Relaxed point defects in SrSn3Nb8O24 (P1)

Each is one defect in a periodic cell, named by the atoms that it adds and removes. Nearby atoms may have rearranged, and its site needn't be the most stable one. Unless it was free, the lattice is the bulk crystal's, which may come from another functional.

One Nb vacancy (Nb15O48Sn6Sr2, net moment 1 μB), relaxed in r2SCAN:
71
Lattice="8.7693 0.0331 5.5961 9.0047 -0.0268 -5.5976 -14.9435 9.3974 -5.6019" pbc="T T T"
O -0.201 7.482 -8.027
O -4.602 9.264 -7.915
Sn 1.287 3.847 -6.881
Sn -5.863 8.089 -6.933
O 4.971 3.444 -6.527
Nb -0.758 6.904 -6.351
O -2.473 8.15 -6.407
O -4.694 6.433 -6.335
O 0.74 5.679 -5.817
O 0.008 8.099 -5.34
O 7.363 3.328 -5.206
O -9.001 7.961 -5.191
O -5.039 8.63 -5.173
O 3.783 8.579 -5.173
O 2.655 4.15 -5.067
O 5.428 1.535 -4.903
O -2.078 6.006 -4.862
Nb 4.003 2.72 -4.609
Nb -3.522 7.519 -4.642
Nb 5.228 7.567 -4.622
Sn -7.075 5.833 -4.142
Sn 1.867 5.627 -3.919
Nb -1.679 4.339 -3.759
Nb 7.247 4.474 -3.763
O -3.703 3.948 -3.687
Nb -9.179 9.048 -3.728
Sr 6.915 0.076 -3.617
O 5.116 3.958 -3.594
O -11.29 8.714 -3.628
O -2.67 8.725 -3.601
O -4.419 6.516 -3.373
O 4.427 6.484 -3.378
O 3.015 1.928 -3.281
O 0.138 4.728 -3.349
O 9.047 4.743 -3.279
O -7.406 9.381 -3.179
O 1.976 7.413 -2.972
O 7.211 2.784 -2.396
O -1.6 2.869 -2.423
O -0.481 7.629 -2.364
O 2.732 4.687 -2.312
O -6.182 4.847 -2.321
O 14.13 0.801 -1.956
O 6.565 5.449 -1.996
O -2.271 5.469 -2.042
O 5.19 0.944 -1.893
Nb 4.698 5.019 -1.856
Nb -4.326 5.136 -1.871
Nb 3.267 0.369 -1.819
Nb 12.065 0.42 -1.831
Sn -6.366 8.741 -1.339
Sn 1.171 3.659 -1.185
O 7.793 0.404 -0.997
Nb -2.472 2.043 -0.964
Nb -1.052 6.727 -0.999
Nb 6.551 1.882 -0.942
O 4.981 3.483 -0.772
O -2.669 8.204 -0.802
O 0.372 5.527 -0.555
O -4.493 6.284 -0.498
O -1.158 0.825 -0.412
O 3.021 1.598 -0.415
O 11.706 1.563 -0.409
O 7.458 3.09 0.47
O 2.484 4.059 0.539
O 5.424 1.345 0.853
O -2.196 6.089 0.858
Nb 3.827 2.756 0.978
Sr 9.373 1.417 1.36
O 3.041 1.96 2.428
O 10.139 0.265 3.421
